Relaxed structures from a DFT study of these cases:
- Ge on In's site with added H near the interface of amorphous Al2O3 on amorphous In3GaZn2O8
- Ge on In's site near the interface of amorphous Al2O3 on amorphous In3GaZn2O8

They can include metastable forms and reference structures, such as a clean host or a free molecule. Learned potentials proposed many of the starting structures, and made any amorphous part.

A periodic cell (Al52Ga10GeIn29O158Zn20, charge +1), relaxed in HSE06:
270
Lattice="11 0 0 0 11 0 0 0 26.1985" pbc="T T T"
O 0.329 10.06 0.211
O 7.539 9.469 0.25
In 8.255 3.524 0.39
O 5.54 7.18 0.615
In 2.588 3.76 0.66
Zn 6.92 0.223 0.812
Zn 3.59 0.348 0.771
O 9.244 5.171 1.033
O 5.993 3.198 1.144
Ga 5.745 5.298 1.052
In 3.474 7.472 1.102
O 1.32 7.712 1.145
In 9.384 9.098 1.081
O 3.873 5.227 1.426
In 0.102 6.014 1.409
Zn 0.065 2.429 1.611
O 9.193 2.267 1.716
O 3.268 9.683 1.755
O 3.299 2.042 1.927
Zn 1.33 9.713 1.956
O 1.053 3.988 2.282
O 5.857 0.138 2.45
O 9.456 7.5 2.41
O 0.867 0.807 2.58
O 8.854 10.508 2.586
Zn 8.467 5.738 2.723
In 5.359 2.141 2.781
O 6.528 5.671 2.768
O 3.923 7.277 3.16
Zn 4.122 5.18 3.428
Ga 10.325 0.109 3.495
Ga 2.346 1.551 3.488
Zn 8.876 2.726 3.54
O 0.566 6.511 3.618
O 0.241 9.454 3.641
In 4.261 9.46 3.585
O 7.162 1.98 3.966
O 9.435 4.508 4.039
Ga 10.203 7.745 4.112
O 4.727 3.512 4.195
O 6.128 8.952 4.231
In 7.255 10.718 4.162
O 3.515 0.356 4.31
In 0.641 4.448 4.319
Zn 2.312 7.109 4.282
O 10.032 1.489 4.625
In 6.417 6.914 4.581
O 2.661 5.278 4.846
O 1.766 2.588 4.905
O 8.534 7.152 5.008
O 2.917 8.707 5.23
Zn 1.168 9.513 5.388
In 6.306 2.914 5.624
O 8.796 10.2 5.62
O 6.847 5.019 5.723
O 10.826 8.118 5.906
O 6.34 0.534 6.01
Zn 4.325 0.54 6.055
In 8.953 5.013 6.062
In 3.099 3.891 6.226
O 0.098 4.876 6.304
O 5.144 6.939 6.256
In 9.14 1.082 6.49
Zn 1.149 1.607 6.544
O 4.515 2.427 6.642
O 8.095 2.98 6.792
In 8.861 8.423 6.816
O 1.159 10.67 6.887
Zn 0.367 6.595 7.076
In 3.858 8.246 7.094
Zn 5.825 5.498 7.342
O 10.587 2.045 7.522
O 4.332 10.277 7.597
O 9.331 6.449 7.662
O 2.112 2.846 7.78
O 1.765 7.774 7.909
O 7.171 8.776 7.969
In 6.447 10.785 7.997
O 4.135 4.75 8.134
Ga 0.907 9.477 8.227
O 8.352 0.583 8.414
In 4.002 2.579 8.722
O 10.161 9.174 8.825
In 7.77 2.79 8.877
O 5.949 1.736 8.962
O 6.749 4.937 9.018
In 0.356 3.073 9.105
Zn 8.609 5.614 9.249
O 4.382 7.973 9.171
O 9.408 3.872 9.72
In 6.501 8.126 9.814
O 1.827 9.681 9.833
In 3.962 10.085 9.783
Zn 2.232 7.597 9.89
O 3.321 1.043 9.956
In 4.739 5.294 10.091
In 9.295 0.116 10.179
O 6.038 10.132 10.248
O 10.886 1.367 10.35
O 1.783 3.894 10.396
O 8.408 7.217 10.433
Ga 10.079 8.076 10.356
Zn 1.553 0.512 10.614
O 4.561 3.323 10.741
O 0.477 6.953 10.664
Zn 5.92 1.689 10.944
O 7.956 1.687 10.903
O 3.233 6.547 11.241
O 5.782 6.653 11.313
O 9.814 9.543 11.53
Ga 2.921 2.913 11.587
In 9.211 2.961 11.894
In 1.347 5.407 11.9
O 3.675 9.254 11.916
Zn 7.811 6.414 12.176
O 2.114 1.401 12.278
Ge 4.434 7.578 12.298
O 10.836 3.976 12.447
O 7.932 4.566 12.61
O 5.33 1.193 12.694
Zn 5.575 10.339 12.78
O 2.857 4.226 12.856
O 5.918 8.479 12.886
O 10.047 1.39 13.316
Ga 9.894 9.014 13.313
O 8.592 7.686 13.455
Ga 0.87 1.436 13.599
In 2.433 9.352 13.597
O 0.591 8.349 13.727
O 3.578 7.394 13.847
O 0.797 5.681 14.004
Ga 5.906 2.022 14.212
O 5.685 3.864 14.239
Al 10.947 4.182 14.178
Al 7.52 4.203 14.289
Zn 3.896 4.551 14.332
O 7.717 2.4 14.425
O 1.419 10.919 14.498
In 7.077 8.485 14.644
O 6.414 10.463 14.668
O 0.951 2.863 14.752
O 9.453 9.948 14.849
O 9.425 4.46 15.044
Al 0.68 7.076 14.969
In 9.157 1.088 15.219
O 7.279 5.69 15.364
O 3.068 9.288 15.609
Al 3.677 7.581 15.843
O 5.266 1.552 15.926
O 4.07 5.746 15.916
O 10.154 7.244 15.866
Al 8.961 5.923 15.98
O 5.617 7.653 15.972
O 1.949 6.85 16.126
Al 1.867 10.482 16.224
Al 6.177 0.053 16.299
O 3.015 3.512 16.299
Al 9.753 8.967 16.326
Al 5.782 5.828 16.426
Al 1.245 2.629 16.527
O 8.061 8.495 16.633
O 10.396 2.053 16.695
Al 2.374 5.168 16.689
O 7.849 0.405 16.794
O 2.067 1.105 16.839
O 0.32 9.683 16.896
Al 4.546 2.852 16.952
O 0.642 4.322 17.009
O 5.751 4.159 17.233
Al 9.79 3.567 17.405
O 5.499 9.83 17.379
Al 6.537 8.263 17.515
O 8.892 5.143 17.555
O 8.056 2.875 17.849
O 3.843 7.741 17.849
O 6.628 6.4 17.977
Al 7.271 4.434 18.141
O 2.612 10.228 18.147
Al 7.926 1.219 18.357
O 4.213 2.01 18.441
O 2.531 5.313 18.436
Al 4.103 9.387 18.354
Al 0.846 9.615 18.64
Al 2.548 1.111 18.683
O 1.437 2.573 18.74
Al 2.708 6.962 18.956
Al 1.1 4.375 19.083
O 1.329 8.003 19.149
O 6.473 0.604 19.164
O 10.225 3.497 19.188
O 10.156 9.103 19.24
O 6.803 8.542 19.26
O 9.349 0.877 19.355
O 0.036 5.764 19.443
O 0.825 0.208 19.517
Al 10.905 1.845 19.51
Al 7.206 6.81 19.709
O 7.496 4.758 19.884
Al 10.662 7.45 19.901
Al 5.072 1.553 19.963
Al 9.433 5.055 19.954
O 8.921 6.825 20.023
O 4.518 9.372 20.136
Al 6.367 10.005 20.301
Al 9.473 10.348 20.252
O 3.347 0.88 20.377
O 3.428 6.786 20.548
O 1.835 4.312 20.887
O 5.922 6.407 20.886
O 5.896 2.854 20.966
O 7.967 10.223 21.062
O 0.463 1.902 21.24
Al 6.115 4.653 21.341
Al 4.815 7.781 21.307
Al 0.96 0.191 21.439
O 5.557 0.389 21.381
O 2.077 9.829 21.541
Al 3.787 10.499 21.477
O 9.823 4.651 21.631
Al 2.927 5.505 21.643
O 0.14 7.447 21.614
O 10.418 10.406 21.711
O 6.15 8.821 21.958
Al 1.358 3.104 22.081
O 4.341 4.586 22.221
Al 6.49 1.703 22.305
Al 1.683 8.163 22.39
Al 0.087 5.772 22.52
O 3.604 8.271 22.585
O 8.149 2.308 22.695
Al 7.539 9.598 22.655
O 7.162 4.864 22.842
O 1.862 6.308 22.794
O 2.74 2.42 23.01
Al 8.805 4.113 22.982
O 0.616 4.05 23.324
O 3.963 10.926 23.285
O 0.994 0.417 23.416
Al 10.439 10.012 23.414
Al 4.12 3.402 23.524
O 8.961 8.918 23.46
O 7.008 0.099 23.56
O 5.562 2.388 23.692
O 9.79 5.905 23.756
Al 2.623 0.857 23.87
O 0.72 8.809 23.858
O 4.981 6.449 24.089
Al 6.526 5.773 24.244
Al 4.11 7.911 24.218
Al 8.523 1.511 24.258
Al 5.39 10.813 24.341
Al 9.219 7.398 24.409
O 9.814 0.326 24.551
O 9.329 3.368 24.602
O 7.523 7.134 24.832
O 5.352 9.109 24.809
Al 0.068 3.822 24.96
O 3.995 3.387 25.306
Al 0.508 0.59 25.355
O 2.786 8.048 25.354
O 2.325 0.598 25.543
Al 5.67 2.578 25.597
O 6.586 4.637 25.598
Al 0.984 8.408 25.624
O 7.444 1.794 25.65
O 5.171 0.759 25.833
O 10.227 7.778 25.797
Al 6.511 8.219 25.815
O 0.432 2.306 25.853
O 1.01 4.915 25.976

A periodic cell (Al52Ga10GeIn29O158Zn20, charge +1), relaxed in HSE06:
270
Lattice="11 0 0 0 11 0 0 0 26.1985" pbc="T T T"
O 0.324 10.062 0.211
O 7.534 9.469 0.252
In 8.252 3.524 0.383
O 5.537 7.177 0.613
In 2.58 3.764 0.654
Zn 6.914 0.223 0.814
Zn 3.584 0.352 0.77
O 9.238 5.174 1.03
O 5.983 3.2 1.144
Ga 5.74 5.295 1.05
In 3.473 7.473 1.103
O 1.319 7.714 1.148
In 9.38 9.103 1.081
O 3.867 5.229 1.423
In 0.095 6.019 1.405
Zn 0.059 2.436 1.608
O 9.188 2.27 1.714
O 3.264 9.686 1.753
O 3.293 2.048 1.923
Zn 1.326 9.717 1.955
O 1.046 3.994 2.28
O 9.448 7.504 2.408
O 5.85 0.141 2.45
O 0.86 0.812 2.576
O 8.846 10.516 2.581
Zn 8.46 5.742 2.717
In 5.349 2.144 2.781
O 6.521 5.671 2.767
O 3.926 7.28 3.16
Zn 4.116 5.184 3.424
Ga 10.318 0.117 3.49
Ga 2.338 1.558 3.481
Zn 8.87 2.735 3.535
O 0.561 6.518 3.617
O 0.232 9.46 3.635
In 4.26 9.47 3.58
O 7.157 1.989 3.96
O 9.43 4.516 4.035
Ga 10.197 7.751 4.109
O 4.717 3.517 4.197
O 6.124 8.958 4.231
In 7.251 10.724 4.157
O 3.513 0.367 4.301
In 0.636 4.456 4.317
Zn 2.309 7.116 4.276
O 10.028 1.499 4.619
In 6.409 6.92 4.575
O 2.655 5.286 4.843
O 1.761 2.595 4.898
O 8.527 7.159 5.005
O 2.914 8.716 5.22
Zn 1.163 9.518 5.38
In 6.304 2.92 5.621
O 8.795 10.208 5.611
O 6.841 5.026 5.717
O 10.821 8.127 5.902
O 6.336 0.543 6.001
Zn 4.318 0.553 6.046
In 8.947 5.025 6.056
In 3.103 3.891 6.213
O 0.091 4.883 6.303
O 5.145 6.953 6.258
In 9.134 1.091 6.482
Zn 1.147 1.61 6.533
O 4.516 2.433 6.644
O 8.094 2.99 6.787
In 8.854 8.433 6.808
O 1.168 10.675 6.877
Zn 0.364 6.604 7.07
In 3.855 8.261 7.085
Zn 5.821 5.505 7.335
O 10.588 2.034 7.52
O 4.322 10.294 7.588
O 9.327 6.462 7.654
O 2.11 2.851 7.766
O 1.765 7.787 7.901
O 7.169 8.794 7.965
In 6.436 10.802 7.989
O 4.136 4.755 8.128
Ga 0.91 9.489 8.221
O 8.342 0.594 8.404
In 3.99 2.592 8.725
O 10.163 9.194 8.821
In 7.761 2.8 8.872
O 5.939 1.749 8.957
O 6.752 4.939 9.009
In 0.354 3.078 9.093
Zn 8.609 5.624 9.24
O 4.378 8.004 9.168
O 9.409 3.88 9.705
In 6.502 8.153 9.811
O 1.824 9.698 9.83
In 3.953 10.1 9.771
Zn 2.246 7.601 9.877
O 3.316 1.055 9.968
In 4.753 5.291 10.083
In 9.293 0.121 10.161
O 6.021 10.158 10.235
Ga 10.091 8.09 10.347
O 10.874 1.381 10.351
O 1.794 3.876 10.379
O 8.418 7.237 10.414
Zn 1.542 0.532 10.613
O 0.485 6.96 10.645
O 4.565 3.326 10.748
Zn 5.916 1.685 10.94
O 7.951 1.69 10.893
O 3.253 6.531 11.202
O 5.806 6.668 11.292
O 9.822 9.556 11.523
Ga 2.927 2.914 11.604
In 9.215 2.962 11.875
In 1.347 5.398 11.865
O 3.608 9.196 11.942
Zn 7.838 6.426 12.149
O 2.102 1.399 12.291
Ge 4.455 7.567 12.276
O 10.858 3.947 12.427
O 7.953 4.582 12.577
O 5.313 1.233 12.707
Zn 5.6 10.393 12.845
O 2.841 4.234 12.86
O 5.905 8.53 12.851
O 10.024 1.409 13.322
Ga 9.877 9.036 13.309
O 8.581 7.704 13.437
Ga 0.85 1.474 13.609
In 2.373 9.431 13.554
O 0.587 8.369 13.717
O 3.751 7.115 13.833
O 0.762 5.715 13.949
Zn 4.006 4.977 14.101
Ga 5.842 2.148 14.2
O 5.682 3.989 14.184
Al 10.945 4.202 14.154
Al 7.538 4.25 14.264
O 7.671 2.445 14.432
O 1.393 10.951 14.514
In 7.052 8.454 14.636
O 6.414 10.436 14.681
O 0.934 2.89 14.765
O 9.451 9.967 14.846
O 9.414 4.493 14.996
Al 0.672 7.084 14.953
In 9.12 1.118 15.217
O 7.284 5.726 15.361
O 3.037 9.235 15.526
O 5.24 1.579 15.894
O 10.15 7.252 15.855
Al 3.679 7.552 15.876
O 4.07 5.723 15.989
Al 8.966 5.925 15.981
O 5.606 7.649 15.984
O 1.949 6.819 16.091
Al 1.859 10.463 16.224
Al 6.155 0.075 16.283
Al 9.743 8.973 16.312
O 2.962 3.481 16.393
Al 5.789 5.814 16.442
Al 1.244 2.632 16.54
O 8.055 8.5 16.626
O 10.377 2.053 16.693
Al 2.385 5.145 16.695
O 7.823 0.421 16.789
O 2.036 1.086 16.846
O 0.317 9.663 16.892
Al 4.519 2.86 16.954
O 0.606 4.319 17.041
O 5.763 4.141 17.232
Al 9.795 3.56 17.432
O 5.483 9.842 17.368
O 8.882 5.129 17.544
Al 6.536 8.272 17.511
O 3.82 7.752 17.847
O 8.06 2.864 17.877
O 6.624 6.4 17.982
Al 7.272 4.418 18.149
O 2.607 10.208 18.12
Al 7.921 1.208 18.364
O 4.217 1.981 18.433
O 2.509 5.322 18.445
Al 4.105 9.39 18.365
Al 0.834 9.606 18.636
Al 2.539 1.104 18.676
O 1.426 2.564 18.752
Al 2.698 6.963 18.964
Al 1.083 4.373 19.078
O 6.474 0.59 19.177
O 10.216 3.49 19.213
O 1.318 8.001 19.159
O 10.146 9.096 19.241
O 6.794 8.545 19.257
O 9.349 0.863 19.357
O 0.828 0.196 19.517
Al 10.902 1.836 19.518
O 0.019 5.761 19.453
Al 7.197 6.81 19.708
O 7.491 4.754 19.89
Al 10.652 7.446 19.91
Al 5.067 1.541 19.961
Al 9.423 5.051 19.973
O 8.909 6.824 20.035
O 4.514 9.367 20.143
Al 6.365 10.001 20.31
Al 9.468 10.338 20.257
O 3.342 0.865 20.372
O 3.424 6.785 20.552
O 1.826 4.309 20.889
O 5.917 6.404 20.887
O 5.887 2.848 20.963
O 7.964 10.217 21.072
O 0.459 1.89 21.247
Al 6.109 4.649 21.34
Al 4.811 7.775 21.315
Al 0.958 0.181 21.438
O 5.55 0.383 21.389
O 2.074 9.822 21.547
Al 3.782 10.492 21.483
O 9.813 4.649 21.647
Al 2.92 5.499 21.642
O 0.134 7.441 21.621
O 10.417 10.396 21.714
O 6.147 8.816 21.962
Al 1.353 3.099 22.081
O 4.336 4.582 22.219
Al 6.48 1.702 22.303
Al 1.679 8.156 22.395
Al 0.085 5.767 22.529
O 3.602 8.271 22.589
O 8.14 2.299 22.695
Al 7.536 9.59 22.663
O 7.155 4.857 22.843
O 1.861 6.304 22.797
O 2.736 2.412 23.007
Al 8.791 4.095 22.983
O 0.617 4.045 23.325
O 3.957 10.922 23.291
O 0.987 0.408 23.422
Al 10.439 10.009 23.418
Al 4.114 3.398 23.521
O 8.96 8.914 23.467
O 7.008 0.094 23.57
O 5.556 2.384 23.692
O 9.801 5.903 23.775
Al 2.617 0.853 23.873
O 0.717 8.803 23.862
O 4.98 6.449 24.086
Al 6.523 5.771 24.243
Al 4.108 7.909 24.22
Al 8.504 1.491 24.257
Al 5.385 10.812 24.345
Al 9.22 7.395 24.417
O 9.806 0.322 24.554
O 9.32 3.364 24.601
O 7.522 7.131 24.833
O 5.35 9.107 24.81
Al 0.057 3.828 24.958
O 3.989 3.387 25.304
Al 0.5 0.594 25.356
O 2.784 8.048 25.356
O 2.318 0.604 25.547
Al 5.663 2.578 25.598
O 6.581 4.634 25.596
Al 0.982 8.408 25.627
O 7.435 1.791 25.654
O 5.165 0.759 25.835
O 10.225 7.779 25.806
Al 6.51 8.216 25.816
O 0.424 2.311 25.852
O 1.003 4.919 25.974

A periodic cell (Al52Ga10GeIn29O158Zn20, net moment 1 μB), relaxed in HSE06:
270
Lattice="11 0 0 0 11 0 0 0 26.1985" pbc="T T T"
O 7.55 9.477 0.229
O 0.339 10.064 0.194
In 8.248 3.539 0.389
O 5.539 7.189 0.594
In 2.593 3.758 0.651
Zn 6.949 0.235 0.807
Zn 3.603 0.349 0.767
O 9.252 5.182 1.015
Ga 5.746 5.308 1.038
O 5.999 3.199 1.123
In 3.472 7.477 1.094
O 1.317 7.715 1.131
In 9.391 9.098 1.07
O 3.876 5.231 1.41
In 0.113 6.008 1.409
Zn 0.062 2.431 1.605
O 9.19 2.277 1.705
O 3.268 9.682 1.742
O 3.295 2.043 1.915
Zn 1.331 9.72 1.952
O 1.052 3.992 2.268
O 5.861 0.147 2.422
O 9.454 7.505 2.398
O 0.863 0.811 2.569
O 8.852 10.518 2.561
O 6.535 5.672 2.743
Zn 8.473 5.741 2.713
In 5.363 2.144 2.765
O 3.911 7.272 3.149
Zn 4.116 5.179 3.424
Ga 10.319 0.111 3.488
Ga 2.343 1.556 3.485
Zn 8.87 2.725 3.537
O 0.556 6.506 3.604
O 0.234 9.455 3.63
In 4.247 9.451 3.587
O 7.159 1.98 3.959
O 9.431 4.508 4.027
Ga 10.195 7.743 4.107
O 4.728 3.511 4.171
O 6.126 8.949 4.2
In 7.245 10.721 4.151
O 3.504 0.349 4.296
In 0.634 4.441 4.315
Zn 2.3 7.103 4.279
O 10.028 1.491 4.617
In 6.416 6.91 4.569
O 2.65 5.271 4.832
O 1.758 2.587 4.904
O 8.529 7.151 4.996
O 2.9 8.703 5.219
Zn 1.154 9.515 5.387
In 6.285 2.912 5.618
O 8.784 10.203 5.61
O 6.838 5.016 5.71
O 10.818 8.114 5.898
Zn 4.302 0.538 6.047
O 6.318 0.537 5.993
In 8.941 5.002 6.06
O 5.133 6.933 6.234
In 3.071 3.916 6.257
O 0.088 4.873 6.298
In 9.131 1.083 6.488
Zn 1.141 1.607 6.553
O 4.485 2.424 6.63
O 8.078 2.977 6.79
In 8.85 8.424 6.814
O 1.139 10.666 6.89
Zn 0.343 6.589 7.085
In 3.831 8.216 7.086
Zn 5.819 5.503 7.336
O 10.573 2.048 7.522
O 4.329 10.256 7.584
O 9.309 6.442 7.659
O 2.088 2.85 7.797
O 1.741 7.762 7.917
O 7.157 8.799 7.966
In 6.437 10.799 7.98
O 4.116 4.744 8.112
Ga 0.872 9.464 8.226
O 8.336 0.596 8.426
In 3.989 2.565 8.717
O 10.129 9.154 8.825
In 7.761 2.791 8.881
O 5.933 1.725 8.982
O 6.72 4.958 9.026
In 0.326 3.076 9.117
O 4.371 7.924 9.157
Zn 8.594 5.613 9.26
O 9.39 3.876 9.748
In 3.917 10.062 9.731
In 6.485 8.071 9.783
O 1.789 9.671 9.832
O 3.291 1.023 9.93
Zn 2.185 7.587 9.91
In 4.694 5.331 10.074
In 9.263 0.119 10.207
O 5.99 10.06 10.315
O 10.857 1.373 10.37
O 1.731 3.905 10.424
Ga 10.049 8.071 10.37
O 8.386 7.195 10.467
Zn 1.528 0.51 10.611
O 4.522 3.345 10.733
O 0.446 6.949 10.698
O 7.934 1.715 10.934
Zn 5.905 1.839 10.983
O 3.203 6.54 11.254
O 5.758 6.637 11.376
Ga 2.884 2.928 11.589
O 9.806 9.535 11.552
In 9.2 2.963 11.945
In 1.315 5.415 11.942
O 3.647 9.225 11.884
Zn 7.768 6.417 12.23
O 2.107 1.397 12.273
Ge 4.415 7.562 12.321
Zn 5.575 10.292 12.349
O 10.788 4.006 12.538
O 5.339 1.121 12.656
O 7.905 4.563 12.705
O 2.825 4.221 12.871
O 5.871 8.517 12.938
Ga 9.894 8.991 13.329
O 10.064 1.396 13.351
O 8.55 7.704 13.497
Ga 0.887 1.431 13.615
In 2.447 9.358 13.6
O 0.593 8.347 13.764
O 3.544 7.412 13.862
O 0.808 5.68 14.061
Ga 5.957 1.729 14.263
O 5.579 3.628 14.252
Al 7.296 4.099 14.281
Al 10.987 4.169 14.269
Zn 3.823 4.344 14.413
O 7.724 2.362 14.458
O 1.435 10.916 14.511
In 7.058 8.645 14.637
O 6.469 10.642 14.725
O 1.012 2.843 14.783
O 9.451 9.945 14.858
Al 0.686 7.082 15.014
In 9.193 1.084 15.258
O 9.595 4.374 15.347
O 7.277 5.547 15.398
O 3.09 9.289 15.622
Al 3.692 7.576 15.818
O 4.081 5.737 15.893
O 10.142 7.239 15.889
O 5.644 7.646 15.947
O 5.306 1.526 16.043
Al 8.949 5.907 16.021
O 1.966 6.863 16.163
Al 1.89 10.476 16.228
O 3.06 3.506 16.3
Al 9.751 8.969 16.335
Al 6.244 0.068 16.419
Al 5.776 5.827 16.438
Al 1.284 2.613 16.568
O 8.053 8.508 16.626
O 10.453 2.034 16.738
Al 2.414 5.178 16.698
O 2.119 1.093 16.847
O 7.936 0.378 16.865
O 0.334 9.68 16.893
Al 4.578 2.847 16.987
O 0.722 4.33 17.029
Al 9.816 3.63 17.27
O 5.741 4.175 17.276
O 5.519 9.806 17.398
Al 6.543 8.245 17.514
O 8.901 5.204 17.644
O 8.075 2.901 17.79
O 3.873 7.728 17.852
O 6.628 6.411 17.975
Al 7.283 4.442 18.142
O 2.627 10.219 18.163
Al 7.962 1.269 18.378
O 2.576 5.311 18.447
Al 4.113 9.371 18.354
O 4.208 2.032 18.481
Al 0.859 9.621 18.635
Al 2.564 1.104 18.696
O 1.468 2.575 18.723
Al 1.11 4.383 19.045
Al 2.72 6.965 18.953
O 6.483 0.632 19.14
O 10.251 3.521 19.118
O 1.343 8.013 19.148
O 10.165 9.119 19.234
O 6.821 8.542 19.261
O 9.358 0.916 19.39
O 0.068 5.786 19.427
O 0.832 0.222 19.495
Al 10.915 1.873 19.467
Al 7.219 6.813 19.711
O 7.491 4.758 19.886
Al 9.453 5.061 19.882
Al 10.671 7.461 19.891
Al 5.079 1.558 19.977
O 8.935 6.831 20.013
O 4.532 9.371 20.134
Al 9.485 10.368 20.246
Al 6.378 10.007 20.289
O 3.345 0.875 20.397
O 3.437 6.8 20.55
O 1.841 4.323 20.875
O 5.932 6.412 20.884
O 5.91 2.851 20.974
O 7.976 10.233 21.05
O 0.474 1.918 21.21
Al 6.132 4.653 21.328
Al 4.828 7.784 21.306
Al 0.974 0.209 21.414
O 5.572 0.385 21.366
O 2.074 9.83 21.525
Al 3.79 10.485 21.478
O 9.832 4.661 21.583
Al 2.934 5.508 21.629
O 0.142 7.461 21.604
O 10.432 10.424 21.701
O 6.164 8.822 21.954
Al 1.361 3.115 22.064
O 4.35 4.59 22.207
Al 6.511 1.695 22.309
Al 1.687 8.171 22.376
Al 0.089 5.778 22.482
O 3.613 8.296 22.577
Al 7.548 9.611 22.644
O 8.166 2.32 22.684
O 7.172 4.872 22.832
O 1.865 6.316 22.776
O 2.744 2.437 23.002
Al 8.826 4.143 22.954
O 0.607 4.056 23.305
O 3.969 10.938 23.275
O 1.007 0.432 23.4
O 8.973 8.934 23.445
Al 10.453 10.029 23.401
O 7.002 0.105 23.54
Al 4.131 3.41 23.51
O 5.571 2.393 23.683
O 9.78 5.913 23.714
O 0.73 8.822 23.845
Al 2.633 0.873 23.859
O 4.987 6.46 24.061
Al 6.532 5.784 24.228
Al 4.115 7.92 24.209
Al 8.566 1.563 24.256
Al 5.396 10.819 24.331
Al 9.223 7.408 24.384
O 9.829 0.345 24.538
O 9.339 3.382 24.588
O 7.527 7.149 24.812
O 5.353 9.117 24.801
Al 0.079 3.828 24.948
Al 0.522 0.596 25.347
O 4.002 3.392 25.293
O 2.788 8.047 25.34
O 2.338 0.608 25.532
O 7.458 1.805 25.633
Al 5.675 2.575 25.583
O 6.591 4.656 25.587
Al 0.986 8.412 25.611
O 5.18 0.765 25.821
O 0.438 2.312 25.842
O 10.23 7.784 25.772
Al 6.516 8.229 25.803
O 1.02 4.921 25.96
